Relaxed structures: amorphous Si70La16Mg14 oxynitride with 61% N

A learned potential made each cell by melting and quenching, and DFT then relaxed it at 0 K.

A cell of the glass, with its volume free (La7Mg6N35O22Si29), relaxed in r2SCAN+rVV10:
99
Lattice="10.6884 0 0 0 10.6884 0 0 0 10.6884" pbc="T T T"
Si 7.512 10.587 0.053
N 8.311 1.403 0.23
O 3.298 4.993 0.221
N 8.132 8.9 0.171
O 2.407 2.756 0.326
Si 1.762 4.273 0.31
O 0.121 1.747 0.442
N 5.679 2.838 0.437
N 8.304 4.099 0.392
Si 1.713 1.336 0.723
Si 7.318 2.744 0.922
Si 9.595 8.353 0.9
Mg 5.27 5.07 1.146
N 9.656 6.596 1.056
O 6.327 10.565 1.106
La 2.451 7.338 1.233
Si 8.269 5.518 1.417
Mg 5.009 1.125 1.749
N 6.828 6.242 1.652
N 1.124 4.715 1.816
La 6.086 8.342 2.154
O 4.067 10.03 2.213
N 1.91 1.099 2.371
Si 10.579 5.753 2.367
N 9.746 9.146 2.418
La 9.901 2.558 2.6
N 7.43 2.695 2.579
N 4.027 6.096 2.65
O 9.192 4.911 2.75
Si 2.689 10.4 3.001
N 1.874 8.918 3.141
Si 0.291 8.476 3.458
N 0.459 6.787 3.569
N 4.933 1.984 3.684
La 2.773 3.771 3.741
Si 6.37 2.891 3.828
Si 8.97 9.91 3.793
O 7.476 9.325 3.997
N 9.237 0.844 4.096
Si 4.948 5.947 4.078
O 5.957 4.533 4.206
O 0.536 3.655 4.427
Mg 2.455 7.176 4.394
O 5.77 7.331 4.397
O 3.054 0.131 4.592
O 10.126 9.104 4.81
Si 4.235 1.241 5.074
O 7.28 2.597 5.244
N 3.682 5.722 5.242
Si 8.585 1.508 5.558
O 9.069 4.925 5.633
N 3.263 2.459 5.801
Si 10.329 3.876 5.796
Mg 7.169 4.534 5.93
O 1.564 8.01 5.888
O 5.23 0.362 6.046
La 6.326 8.931 6.029
La 0.973 0.706 6.127
N 9.888 2.339 6.267
La 10.021 7.01 6.338
N 8.118 0.23 6.535
O 0.584 4.824 6.8
Si 4.227 6.022 6.819
N 5.942 5.78 6.959
N 3.859 7.727 7.324
Si 2.094 7.973 7.415
Si 3.288 2.464 7.505
O 2.796 0.868 7.676
N 8.796 8.596 7.905
Mg 5.69 0.734 8.026
O 1.848 3.055 8.013
N 3.229 5.244 8.047
Si 8.713 10.344 7.964
Si 1.569 4.682 8.149
O 0.987 6.931 8.066
N 1.69 9.419 8.217
N 4.677 2.496 8.41
Si 6.628 6.015 8.511
N 8.335 5.67 8.7
O 7.144 3.215 8.78
N 6.283 7.718 8.815
N 10.087 0.257 8.932
Si 4.617 8.278 8.861
Si 2.936 10.462 8.874
N 4.506 9.94 8.955
N 7.269 10.382 9.031
O 9.637 3.009 9.055
Si 7.644 8.631 9.186
Si 8.436 4.096 9.354
Si 5.622 3.352 9.467
N 5.528 5.123 9.599
Si 3.908 5.717 9.558
Si 0.653 9.815 9.561
N 0.936 4.921 9.704
Mg 10.429 6.57 9.651
Si 9.707 1.643 9.916
N 3.839 7.348 10.041
N 1.965 0.108 10.259
N 0.232 8.515 10.534

A cell of the glass, with its volume free (La7Mg6N35O22Si29), relaxed in r2SCAN+rVV10:
99
Lattice="10.7088 0 0 0 10.7088 0 0 0 10.7088" pbc="T T T"
O 4.26 3.893 0.036
Si 5.849 6.585 0.069
N 5.041 1.422 0.33
La 2.109 6.036 0.292
La 9.001 7.227 0.308
Si 4.857 8.644 0.545
O 0.833 0.2 0.722
Si 9.775 3.174 0.72
N 0.766 2.98 0.82
N 4.34 7.03 0.801
Si 3.985 0.214 0.864
N 6.608 5.236 1.027
Si 10.616 9.592 1.029
Si 4.104 2.642 1.167
N 0.612 8.025 1.227
O 7.741 0.248 1.533
N 2.914 1.397 1.492
Si 1.202 1.547 1.636
O 4.753 9.741 1.819
N 8.938 3.594 2.119
Si 7.716 4.735 2.421
N 4.205 3.458 2.634
N 9.97 9.84 2.636
N 2.186 6.32 2.66
Si 1.293 7.835 2.779
Si 8.328 10.172 2.841
La 4.764 5.933 3.049
N 8.346 6.175 3.08
N 0.608 1.409 3.292
N 7.388 8.89 3.316
N 1.863 9.433 3.345
O 6.628 3.992 3.458
N 5.726 1.223 3.612
Mg 5.58 9.759 3.589
Si 5.41 2.879 3.694
Si 0.433 10.437 3.715
Mg 9.447 2.486 3.77
O 8.342 0.669 4.117
Si 7.648 7.403 4.122
Si 1.811 5.952 4.33
N 0.597 7.232 4.303
La 2.495 2.674 4.56
Mg 9.733 5.5 4.642
O 6.175 6.893 4.642
O 4.232 8.826 4.568
Si 6.818 0.945 4.814
Si 2.83 9.569 4.756
O 3.359 5.918 4.886
N 1.058 4.665 5.148
O 4.734 3.159 5.159
O 8.947 3.796 5.277
N 0.038 9.925 5.346
N 2.776 0.424 5.513
N 8.846 7.506 5.482
Si 10.527 8.192 5.489
O 6.348 10.435 5.786
O 7.191 2.068 5.894
O 2.202 8.876 6.182
Si 7.932 3.422 6.515
La 4.353 7.251 6.476
Si 1.476 10.504 6.555
Mg 4.626 0.235 6.75
Si 1.607 4.653 6.867
O 2.696 3.381 7.003
N 6.648 4.427 7.012
La 8.763 0.287 7.061
O 0.369 0.93 7.082
Mg 4.834 3.328 7.08
N 10.659 7.769 7.155
Si 8.916 7.525 7.258
N 2.293 6.099 7.446
O 6.427 7.248 7.512
N 8.732 2.602 7.803
N 0.325 4.22 7.892
O 8.342 8.893 7.907
O 4.517 9.294 7.926
Si 6.885 5.756 7.99
O 5.018 1.592 8.159
N 8.607 6.095 8.217
Si 1.165 7.124 8.184
O 2.229 10.605 8.164
Mg 6.537 8.987 8.683
Si 10.018 5.176 8.834
La 0.897 2.22 8.893
Si 3.158 9.45 8.852
O 2.219 8.135 9.009
N 7.104 0.219 9.421
Si 8.385 2.873 9.401
N 5.814 5.593 9.371
Si 5.926 1.445 9.544
N 0.243 6.449 9.512
N 6.724 2.964 9.795
N 9.294 4.23 10.087
Si 5.895 4.245 10.423
N 3.759 9.709 10.404
N 9.172 1.745 10.468
N 6.422 8.179 10.61
N 9.335 9.529 10.643
Si 8.31 0.205 10.678

A cell of the glass, with its volume free (La7Mg6N35O22Si29), relaxed in r2SCAN+rVV10:
99
Lattice="10.7931 0 0 0 10.7931 0 0 0 10.7931" pbc="T T T"
O 1.282 3.926 0.222
N 6.396 3.838 0.544
N 2.47 7.681 0.63
N 8.639 5.785 0.681
La 3.002 2.087 0.976
O 9.067 3.107 0.962
O 4.98 0.562 1.09
Si 7.932 4.217 1.097
O 3.771 4.331 1.143
N 1.263 10.14 1.116
N 0.122 7.596 1.483
O 0.557 1.902 1.634
Si 5.292 4.472 1.68
Si 1.622 8.616 1.823
Si 9.663 6.465 1.949
La 1.993 5.562 2.04
Si 0.612 0.393 2.262
O 5.674 5.929 2.339
Si 5.744 0.01 2.5
Mg 10.131 3.186 2.535
N 6.49 9.29 2.524
O 6.879 1.224 2.807
N 10.441 5.141 2.78
O 7.691 3.995 2.853
N 5.191 3.342 3.127
N 10.086 10.598 3.122
O 1.972 0.721 3.243
Mg 8.456 9.142 3.244
N 2.419 8.756 3.336
Si 6.763 2.698 3.448
N 8.893 7.066 3.401
La 5.024 7.953 3.646
Mg 7.275 5.707 3.782
N 4.57 10.694 3.782
Si 2.95 10.348 3.861
N 2.856 4.702 4.09
N 9.369 2.367 4.176
Si 10.059 6.022 4.256
Si 9.974 0.849 4.411
Si 4.369 4.099 4.419
O 5.523 5.392 4.886
N 0.789 6.345 4.927
O 6.927 2.471 5.074
Mg 1.554 8.124 5.2
O 8.334 9.451 5.214
O 0.595 3.661 5.26
Si 1.665 4.919 5.312
Si 9.793 3.482 5.382
N 9.044 5.106 5.384
O 2.467 10.185 5.469
N 10.76 0.676 5.817
N 4.49 3.461 6.042
N 5.098 8.529 6.071
La 5.99 10.703 6.101
Si 1.479 0.429 6.436
Si 5.341 4.881 6.51
Si 7.374 2.869 6.598
Si 8.539 8.58 6.58
N 7.487 7.138 6.651
N 9.118 2.956 6.865
N 2.321 4.698 6.9
Si 8.159 5.604 6.878
N 6.884 4.431 6.996
O 10.18 8.254 6.97
N 2.422 1.677 7.069
Mg 3.433 9.257 7.136
Si 3.243 3.18 7.243
Si 5.754 7.54 7.299
N 2.141 7.616 7.341
N 4.637 6.124 7.402
O 6.93 1.632 7.515
Si 2.899 6.098 7.722
N 7.933 9.633 7.747
N 1.257 10.18 7.711
Si 0.793 8.582 7.915
La 9.543 0.541 7.957
N 4.503 10.671 8.168
Si 9.419 3.703 8.401
Si 3.354 1.09 8.513
N 8.875 5.324 8.451
N 4 2.7 8.763
O 0.229 3.71 8.79
N 5.906 8.071 8.901
Si 7.354 8.93 9.191
O 8.765 2.57 9.342
O 2.505 5.557 9.252
N 0.648 8.81 9.62
Si 1.1 4.835 9.676
O 8.543 7.83 9.686
La 6.299 1.84 9.813
N 0.096 6.203 9.922
Si 9.123 6.324 9.863
N 2.589 0.522 9.957
O 10.652 0.639 9.964
Si 1.135 10.427 10.142
O 6.971 10.193 10.163
La 4.558 9.389 10.352
Mg 10.479 2.431 10.663
Si 0.884 7.524 10.675
